Relaxed structures: Cmcm TiSi2(010) on Fm-3m TbN(100)

5 cells of TiSi2(010) on 5 of TbN(100), with [102] along [01-3]; the film is strained by −1.3% and −2.5% in the plane and +1.1% along its normal. The learned potential PET-MAD placed the film on the substrate, for up to three pairs of terminations. DFT then relaxed up to 6 Å on each side of the interface, with the rest of the substrate held and the rest of the film rigid, and the same atoms of each slab alone.

The interface (45 N, 40 Si, 45 Tb and 20 Ti atoms), relaxed in r2SCAN+rVV10:
150
Lattice="3.4758 6.9516 0 -6.9516 3.4758 0 0 0 48" pbc="T T F"
N -1.743 1.734 7.015
Tb -3.476 3.474 6.981
Tb 0 3.474 6.981
N -5.219 5.21 7.015
N -1.743 5.21 7.015
N 1.733 5.21 7.015
Tb -3.476 6.95 6.981
Tb 0 6.95 6.981
N -1.743 8.686 7.015
Tb -3.476 10.425 6.981
N -3.481 3.474 9.337
N -0.005 3.474 9.337
N -3.481 6.95 9.337
N -0.005 6.95 9.337
N 3.47 6.95 9.337
Tb -1.734 1.739 9.354
Tb -5.21 5.214 9.354
Tb -1.734 5.214 9.354
Tb 1.742 5.214 9.354
Tb -1.734 8.69 9.354
Tb 0 0 11.797
N -1.738 1.738 11.797
Tb -3.476 3.476 11.797
Tb 0 3.476 11.797
N -5.214 5.214 11.797
N -1.738 5.214 11.797
N 1.738 5.214 11.797
Tb -3.476 6.952 11.797
Tb 0 6.952 11.797
N -1.738 8.69 11.797
N 0 0 14.255
Tb -1.738 1.738 14.255
N -3.476 3.476 14.255
N 0 3.476 14.255
Tb -5.214 5.214 14.255
Tb -1.738 5.214 14.255
Tb 1.738 5.214 14.255
N -3.476 6.952 14.255
N 0 6.952 14.255
Tb -1.738 8.69 14.255
Tb 0 0 16.712
N -1.738 1.738 16.712
Tb -3.476 3.476 16.712
Tb 0 3.476 16.712
N -5.214 5.214 16.712
N -1.738 5.214 16.712
N 1.738 5.214 16.712
Tb -3.476 6.952 16.712
Tb 0 6.952 16.712
N -1.738 8.69 16.712
N 0 0 19.17
Tb -1.738 1.738 19.17
N -3.476 3.476 19.17
N 0 3.476 19.17
Tb -5.214 5.214 19.17
Tb -1.738 5.214 19.17
Tb 1.738 5.214 19.17
N -3.476 6.952 19.17
N 0 6.952 19.17
Tb -1.738 8.69 19.17
Tb 0 0 21.628
N -1.738 1.738 21.628
Tb -3.476 3.476 21.628
Tb 0 3.476 21.628
N -5.214 5.214 21.628
N -1.738 5.214 21.628
N 1.738 5.214 21.628
Tb -3.476 6.952 21.628
Tb 0 6.952 21.628
N -1.738 8.69 21.628
Tb -1.738 1.737 24.07
N -6.927 3.479 24.12
N -3.5 3.473 24.122
N 0.009 3.476 24.091
Tb -5.224 5.205 24.095
Tb -1.74 5.216 24.062
Tb 1.74 5.213 24.063
N -3.476 6.952 24.057
N -0.008 6.953 24.092
Tb -1.727 8.698 24.095
N -1.734 1.741 26.364
N -1.764 5.211 26.403
N 1.767 5.218 26.407
Tb -3.477 6.95 26.421
Tb -0.049 3.539 26.516
N -5.208 5.267 26.53
Tb 0.048 6.888 26.521
N -1.746 8.639 26.524
Tb -3.399 3.451 26.562
Tb 3.401 6.977 26.562
Si -5.106 5.581 28.34
Si -1.855 8.336 28.331
Si -0.026 5.213 29.318
Si -2.791 3.15 29.494
Ti -2.487 5.6 29.519
Si 2.741 7.271 29.49
Ti -4.515 8.296 29.503
Ti -0.359 2.747 29.76
Ti -5.239 3.479 29.79
Ti 0.312 7.676 29.766
Si 1.037 3.823 31.623
Si -1.087 6.604 31.627
Si -3.5 6.952 31.565
Si 0.677 1.395 31.695
Si -1.762 1.738 31.73
Si -1.422 4.187 31.652
Si -3.841 4.539 31.656
Si 1.372 6.239 31.652
Si -0.726 9.033 31.695
Si -3.16 9.365 31.652
Ti -2.803 3.139 33.692
Ti -0.025 5.214 33.66
Ti -4.878 5.923 33.684
Ti 2.754 7.289 33.691
Ti -2.123 7.981 33.684
Si -0.373 2.781 34.267
Si -5.239 3.477 34.267
Si 2.408 4.867 34.267
Si -2.458 5.562 34.267
Si 0.323 7.648 34.267
Si -1.761 1.736 35.871
Si 1.019 3.821 35.871
Si -3.847 4.516 35.871
Si -1.066 6.602 35.871
Si -3.152 9.383 35.871
Ti 0.672 1.387 36.454
Ti -1.413 4.168 36.454
Ti 1.368 6.253 36.454
Ti -3.498 6.949 36.454
Ti -0.718 9.034 36.454
Si -0.37 2.78 38.472
Si -2.803 3.129 38.461
Si -5.237 3.475 38.472
Si 2.41 4.865 38.472
Si -0.023 5.214 38.461
Si -2.456 5.56 38.472
Si -4.889 5.909 38.461
Si 2.758 7.3 38.461
Si 0.325 7.646 38.472
Si -2.108 7.995 38.461
Ti -1.765 1.735 40.435
Ti 1.016 3.821 40.435
Ti -3.85 4.516 40.435
Ti -1.07 6.601 40.435
Ti -3.155 9.382 40.435
Si 0.669 1.387 41.075
Si -1.417 4.168 41.075
Si 1.364 6.253 41.075
Si -3.502 6.948 41.075
Si -0.721 9.034 41.075

The strained slab of Cmcm TiSi2(010) alone (40 Si and 20 Ti atoms), relaxed in r2SCAN+rVV10:
60
Lattice="3.4758 6.9516 0 -6.9516 3.4758 0 0 0 25.6" pbc="T T F"
Si -2.804 3.13 6.91
Si -0.023 5.216 6.91
Si -4.89 5.911 6.911
Si 2.757 7.301 6.911
Si -2.109 7.996 6.911
Ti -0.371 2.783 7.431
Ti -5.237 3.478 7.431
Ti 2.41 4.868 7.431
Ti -2.457 5.563 7.431
Ti 0.324 7.649 7.431
Si 0.671 1.392 9.404
Si -1.762 1.74 9.403
Si 1.019 3.826 9.403
Si -1.414 4.173 9.404
Si -3.847 4.521 9.403
Si 1.367 6.258 9.404
Si -1.066 6.606 9.403
Si -3.499 6.953 9.404
Si -0.719 9.039 9.404
Si -3.152 9.387 9.403
Ti -2.805 3.131 11.409
Ti -0.024 5.216 11.409
Ti -4.891 5.911 11.409
Ti 2.756 7.301 11.409
Ti -2.11 7.997 11.409
Si -0.372 2.783 12.005
Si -5.238 3.479 12.005
Si 2.408 4.869 12.005
Si -2.458 5.564 12.005
Si 0.323 7.65 12.005
Si -1.761 1.738 13.608
Si 1.02 3.823 13.608
Si -3.847 4.518 13.608
Si -1.066 6.604 13.608
Si -3.151 9.384 13.608
Ti 0.673 1.389 14.191
Ti -1.413 4.17 14.191
Ti 1.368 6.255 14.191
Ti -3.498 6.951 14.191
Ti -0.718 9.036 14.191
Si -0.37 2.782 16.209
Si -2.803 3.131 16.198
Si -5.236 3.477 16.209
Si 2.41 4.867 16.209
Si -0.022 5.216 16.198
Si -2.456 5.562 16.209
Si -4.889 5.911 16.198
Si 2.758 7.302 16.198
Si 0.325 7.648 16.209
Si -2.108 7.997 16.198
Ti -1.765 1.737 18.173
Ti 1.016 3.823 18.173
Ti -3.85 4.518 18.173
Ti -1.069 6.603 18.173
Ti -3.155 9.384 18.173
Si 0.669 1.389 18.813
Si -1.416 4.17 18.813
Si 1.364 6.255 18.813
Si -3.502 6.95 18.813
Si -0.721 9.036 18.813

The interface (45 N, 40 Si, 45 Tb and 20 Ti atoms), relaxed in r2SCAN+rVV10:
150
Lattice="3.4758 6.9516 0 -6.9516 3.4758 0 0 0 48" pbc="T T F"
N -1.743 1.734 7.245
Tb -3.476 3.474 7.211
Tb 0 3.474 7.211
N -5.219 5.21 7.245
N -1.743 5.21 7.245
N 1.733 5.21 7.245
Tb -3.476 6.95 7.211
Tb 0 6.95 7.211
N -1.743 8.686 7.245
Tb -3.476 10.425 7.211
Tb -1.734 1.739 9.584
N -3.481 3.474 9.568
N -0.005 3.474 9.568
Tb -5.21 5.214 9.584
Tb -1.734 5.214 9.584
Tb 1.742 5.214 9.584
N -3.481 6.95 9.568
N -0.005 6.95 9.568
N 3.47 6.95 9.568
Tb -1.734 8.69 9.584
Tb 0 0 12.027
N -1.738 1.738 12.027
Tb -3.476 3.476 12.027
Tb 0 3.476 12.027
N -5.214 5.214 12.027
N -1.738 5.214 12.027
N 1.738 5.214 12.027
Tb -3.476 6.952 12.027
Tb 0 6.952 12.027
N -1.738 8.69 12.027
N 0 0 14.485
Tb -1.738 1.738 14.485
N -3.476 3.476 14.485
N 0 3.476 14.485
Tb -5.214 5.214 14.485
Tb -1.738 5.214 14.485
Tb 1.738 5.214 14.485
N -3.476 6.952 14.485
N 0 6.952 14.485
Tb -1.738 8.69 14.485
Tb 0 0 16.943
N -1.738 1.738 16.943
Tb -3.476 3.476 16.943
Tb 0 3.476 16.943
N -5.214 5.214 16.943
N -1.738 5.214 16.943
N 1.738 5.214 16.943
Tb -3.476 6.952 16.943
Tb 0 6.952 16.943
N -1.738 8.69 16.943
N 0 0 19.401
Tb -1.738 1.738 19.401
N -3.476 3.476 19.401
N 0 3.476 19.401
Tb -5.214 5.214 19.401
Tb -1.738 5.214 19.401
Tb 1.738 5.214 19.401
N -3.476 6.952 19.401
N 0 6.952 19.401
Tb -1.738 8.69 19.401
Tb 0 0 21.858
N -1.738 1.738 21.858
Tb -3.476 3.476 21.858
Tb 0 3.476 21.858
N -5.214 5.214 21.858
N -1.738 5.214 21.858
N 1.738 5.214 21.858
Tb -3.476 6.952 21.858
Tb 0 6.952 21.858
N -1.738 8.69 21.858
Tb -1.737 1.745 24.287
N -3.495 3.486 24.304
N 0.012 3.491 24.298
Tb -5.235 5.219 24.303
Tb -1.728 5.215 24.301
Tb 1.75 5.218 24.307
N -0.031 6.945 24.313
Tb -1.733 8.695 24.279
N -3.449 10.402 24.32
N -3.452 6.969 24.447
N -1.766 1.738 26.535
Tb 0.069 3.506 26.714
Tb -3.487 3.588 26.652
N -5.302 5.23 26.677
N 1.725 5.303 26.699
Tb -0.04 6.886 26.685
Tb 3.464 6.927 26.736
N -1.735 5.121 26.763
Tb -3.504 6.938 26.807
N -1.617 8.735 27
Si -1.82 1.774 28.325
Ti -1.09 8.957 28.945
Ti -1.578 4.338 29.192
Ti 0.617 1.504 29.328
Ti 1.289 6.293 29.364
Ti -3.679 7.003 29.736
Si 0.827 3.913 29.826
Si -3.945 4.459 29.781
Si -1.178 6.669 29.849
Si -3.315 9.51 29.937
Si -0.686 2.785 31.176
Si 0.308 7.814 31.203
Si -5.353 3.552 31.465
Si 2.226 4.961 31.519
Si -2.596 5.593 31.465
Ti -0.836 0.431 32.119
Ti -2.978 3.206 32.142
Ti -0.185 5.293 32.093
Ti -5.086 5.984 32.105
Ti -2.207 8.072 32.103
Si 0.525 1.478 34.083
Si -1.91 1.818 34.093
Si 0.863 3.908 34.088
Si -1.557 4.242 34.092
Si -3.994 4.593 34.099
Si 1.212 6.348 34.081
Si -1.209 6.678 34.094
Si -3.652 7.025 34.094
Si -0.871 9.103 34.098
Si -3.301 9.462 34.098
Ti -0.521 2.858 36.103
Ti -5.387 3.554 36.103
Ti 2.26 4.944 36.103
Ti -2.606 5.639 36.103
Ti 0.174 7.725 36.103
Si -2.954 3.206 36.736
Si -0.173 5.291 36.736
Si -5.039 5.986 36.736
Si 2.607 7.377 36.736
Si -2.259 8.072 36.736
Si 0.523 1.465 38.373
Si -1.562 4.246 38.373
Si 1.218 6.331 38.373
Si -3.648 7.027 38.373
Si -0.867 9.112 38.373
Ti -1.909 1.812 38.886
Ti 0.872 3.898 38.886
Ti -3.994 4.593 38.886
Ti -1.214 6.678 38.886
Ti -3.299 9.459 38.886
Si -0.519 2.853 40.926
Si -2.956 3.204 40.934
Si -5.385 3.549 40.926
Si 2.262 4.939 40.926
Si -0.175 5.289 40.934
Si -2.604 5.634 40.926
Si -5.041 5.984 40.934
Si 2.606 7.375 40.934
Si 0.176 7.72 40.926
Si -2.261 8.07 40.934

The strained slab of Cmcm TiSi2(010) alone (40 Si and 20 Ti atoms), relaxed in r2SCAN+rVV10:
60
Lattice="3.4758 6.9516 0 -6.9516 3.4758 0 0 0 25.6" pbc="T T F"
Ti 0.515 1.483 7.029
Ti -4.353 2.179 7.03
Ti -1.566 4.27 7.03
Ti 1.211 6.353 7.026
Ti -3.655 7.044 7.027
Si 0.864 3.918 7.138
Si -1.917 1.835 7.207
Si -1.222 6.7 7.213
Si -3.309 9.477 7.163
Si -4.003 4.612 7.253
Si -0.517 2.885 8.949
Si 2.25 4.957 8.94
Si -5.407 3.558 8.962
Si -2.605 5.66 8.971
Si 0.167 7.745 8.962
Ti -0.878 0.444 9.704
Ti -2.961 3.225 9.702
Ti -0.178 5.312 9.706
Ti -5.042 5.998 9.704
Ti -2.267 8.086 9.707
Si 0.515 1.485 11.679
Si -1.917 1.834 11.681
Si -4.351 2.18 11.68
Si 0.864 3.918 11.68
Si -1.569 4.266 11.68
Si -4.003 4.613 11.682
Si 1.212 6.351 11.681
Si -1.222 6.699 11.682
Si -3.656 7.046 11.681
Si -3.309 9.479 11.681
Ti -0.527 2.875 13.692
Ti -5.393 3.571 13.692
Ti 2.254 4.961 13.692
Ti -2.612 5.656 13.692
Ti 0.168 7.741 13.692
Si -0.874 0.442 14.326
Si -2.96 3.223 14.326
Si -0.179 5.308 14.326
Si -5.045 6.003 14.326
Si -2.265 8.089 14.326
Si 0.517 1.482 15.962
Si -4.349 2.177 15.962
Si -1.568 4.263 15.962
Si 1.212 6.348 15.962
Si -3.654 7.043 15.962
Ti -1.915 1.829 16.475
Ti 0.866 3.915 16.475
Ti -4 4.61 16.475
Ti -1.22 6.695 16.475
Ti -3.305 9.476 16.475
Si -0.876 0.44 18.523
Si -0.525 2.87 18.516
Si -2.962 3.22 18.523
Si -5.391 3.565 18.516
Si 2.256 4.956 18.516
Si -0.181 5.306 18.523
Si -2.611 5.651 18.516
Si -5.047 6.001 18.523
Si 0.17 7.736 18.516
Si -2.267 8.087 18.523

The interface (45 N, 40 Si, 45 Tb and 20 Ti atoms), relaxed in r2SCAN+rVV10:
150
Lattice="3.4758 6.9516 0 -6.9516 3.4758 0 0 0 48" pbc="T T F"
Tb -3.476 3.474 7.048
Tb 0 3.474 7.048
Tb -3.476 6.95 7.048
Tb 0 6.95 7.048
Tb -3.476 10.425 7.048
N -1.743 1.734 7.082
N -5.219 5.21 7.082
N -1.743 5.21 7.082
N 1.733 5.21 7.082
N -1.743 8.686 7.082
Tb -1.734 1.739 9.421
N -3.481 3.474 9.404
N -0.005 3.474 9.404
Tb -5.21 5.214 9.421
Tb -1.734 5.214 9.421
Tb 1.742 5.214 9.421
N -3.481 6.95 9.404
N -0.005 6.95 9.404
N 3.47 6.95 9.404
Tb -1.734 8.69 9.421
Tb 0 0 11.864
N -1.738 1.738 11.864
Tb -3.476 3.476 11.864
Tb 0 3.476 11.864
N -5.214 5.214 11.864
N -1.738 5.214 11.864
N 1.738 5.214 11.864
Tb -3.476 6.952 11.864
Tb 0 6.952 11.864
N -1.738 8.69 11.864
N 0 0 14.322
Tb -1.738 1.738 14.322
N -3.476 3.476 14.322
N 0 3.476 14.322
Tb -5.214 5.214 14.322
Tb -1.738 5.214 14.322
Tb 1.738 5.214 14.322
N -3.476 6.952 14.322
N 0 6.952 14.322
Tb -1.738 8.69 14.322
Tb 0 0 16.779
N -1.738 1.738 16.779
Tb -3.476 3.476 16.779
Tb 0 3.476 16.779
N -5.214 5.214 16.779
N -1.738 5.214 16.779
N 1.738 5.214 16.779
Tb -3.476 6.952 16.779
Tb 0 6.952 16.779
N -1.738 8.69 16.779
N 0 0 19.237
Tb -1.738 1.738 19.237
N -3.476 3.476 19.237
N 0 3.476 19.237
Tb -5.214 5.214 19.237
Tb -1.738 5.214 19.237
Tb 1.738 5.214 19.237
N -3.476 6.952 19.237
N 0 6.952 19.237
Tb -1.738 8.69 19.237
Tb 0 0 21.695
N -1.738 1.738 21.695
Tb -3.476 3.476 21.695
Tb 0 3.476 21.695
N -5.214 5.214 21.695
N -1.738 5.214 21.695
N 1.738 5.214 21.695
Tb -3.476 6.952 21.695
Tb 0 6.952 21.695
N -1.738 8.69 21.695
Tb -1.723 1.73 24.147
Tb -1.753 5.222 24.147
Tb 1.728 5.201 24.137
N 0 6.952 24.136
Tb -1.728 8.703 24.137
N 0.01 0.026 24.172
N -3.497 3.493 24.176
N 0.02 3.46 24.176
Tb -5.214 5.214 24.156
N -3.487 6.926 24.172
N -1.753 1.749 26.448
N -1.726 5.203 26.448
N 1.749 5.221 26.416
N -1.752 8.684 26.416
Tb -3.429 3.393 26.613
Tb -0.048 3.56 26.613
Tb 3.397 6.885 26.608
Tb -3.396 7.018 26.608
Tb 0.001 6.952 26.578
N -5.215 5.215 26.735
Si -5.217 5.215 28.474
Si -0.481 2.085 29.615
Si -5.509 2.913 29.621
Si 2.023 4.046 29.619
Si -3.006 4.874 29.618
Si 2.389 6.531 29.567
Si -0.005 6.955 29.601
Si -2.399 7.38 29.567
Si -3.138 2.48 29.671
Si -0.347 4.478 29.669
Ti -2.08 1.066 31.585
Ti -1.405 5.893 31.585
Ti -3.481 8.693 31.61
Ti 0.667 3.185 31.759
Ti -4.153 3.774 31.76
Si -6.59 4.191 32.072
Si -3.847 6.244 32.072
Si -1.743 3.479 32.232
Si 1.033 5.591 32.211
Si -1.042 8.32 32.212
Si -3.128 2.421 33.827
Si -0.358 4.538 33.827
Si -5.219 5.217 33.757
Si 2.455 6.627 33.776
Si -2.465 7.284 33.776
Ti -0.7 2.089 34.425
Ti -5.566 2.784 34.425
Ti 2.081 4.175 34.425
Ti -2.785 4.87 34.425
Ti -0.005 6.955 34.425
Si 0.341 0.7 36.415
Si -2.091 1.047 36.42
Si 0.69 3.133 36.42
Si -1.744 3.48 36.415
Si -4.176 3.828 36.42
Si 1.037 5.566 36.415
Si -1.396 5.914 36.42
Si -3.83 6.261 36.415
Si -1.049 8.347 36.415
Si -3.481 8.694 36.42
Ti -3.134 2.437 38.376
Ti -0.353 4.522 38.376
Ti -5.22 5.217 38.376
Ti 2.427 6.608 38.376
Ti -2.439 7.303 38.376
Si -0.7 2.09 39.107
Si -5.566 2.785 39.107
Si 2.081 4.176 39.107
Si -2.785 4.871 39.107
Si -0.005 6.956 39.107
Si -2.089 1.048 40.864
Si 0.691 3.134 40.864
Si -4.175 3.829 40.864
Si -1.394 5.914 40.864
Si -3.48 8.695 40.864
Ti 0.344 0.7 41.042
Ti -1.741 3.481 41.042
Ti 1.039 5.566 41.042
Ti -3.827 6.262 41.042
Ti -1.046 8.347 41.042

The strained slab of Cmcm TiSi2(010) alone (40 Si and 20 Ti atoms), relaxed in r2SCAN+rVV10:
60
Lattice="3.4758 6.9516 0 -6.9516 3.4758 0 0 0 25.6" pbc="T T F"
Si -3.135 2.441 7.041
Si -0.354 4.527 7.041
Si -5.221 5.222 7.04
Si 2.426 6.612 7.041
Si -2.439 7.308 7.041
Si -0.702 2.094 7.053
Si -5.568 2.789 7.052
Si 2.079 4.179 7.052
Si -2.787 4.875 7.053
Si -0.007 6.96 7.052
Ti -2.092 1.051 9.152
Ti 0.688 3.136 9.152
Ti -4.178 3.832 9.152
Ti -1.397 5.917 9.152
Ti -3.483 8.698 9.152
Si 0.341 0.703 9.641
Si -1.745 3.484 9.642
Si 1.036 5.569 9.641
Si -3.83 6.265 9.641
Si -1.05 8.35 9.641
Si -3.136 2.441 11.273
Si -0.355 4.526 11.273
Si -5.221 5.221 11.272
Si 2.426 6.612 11.273
Si -2.441 7.307 11.273
Ti -0.703 2.093 11.907
Ti -5.569 2.788 11.907
Ti 2.078 4.178 11.907
Ti -2.788 4.874 11.907
Ti -0.008 6.959 11.907
Si 0.339 0.704 13.896
Si -2.094 1.051 13.901
Si 0.687 3.137 13.901
Si -1.747 3.484 13.896
Si -4.179 3.832 13.901
Si 1.034 5.57 13.896
Si -1.398 5.917 13.901
Si -3.832 6.265 13.896
Si -1.052 8.35 13.896
Si -3.484 8.698 13.901
Ti -3.137 2.441 15.857
Ti -0.356 4.526 15.857
Ti -5.222 5.221 15.857
Ti 2.425 6.612 15.857
Ti -2.441 7.307 15.857
Si -0.703 2.094 16.588
Si -5.569 2.789 16.588
Si 2.078 4.18 16.588
Si -2.788 4.875 16.588
Si -0.008 6.96 16.588
Si -2.092 1.052 18.345
Si 0.689 3.137 18.345
Si -4.178 3.833 18.345
Si -1.397 5.918 18.345
Si -3.482 8.699 18.345
Ti 0.341 0.704 18.523
Ti -1.744 3.485 18.523
Ti 1.037 5.57 18.523
Ti -3.83 6.265 18.523
Ti -1.049 8.351 18.523
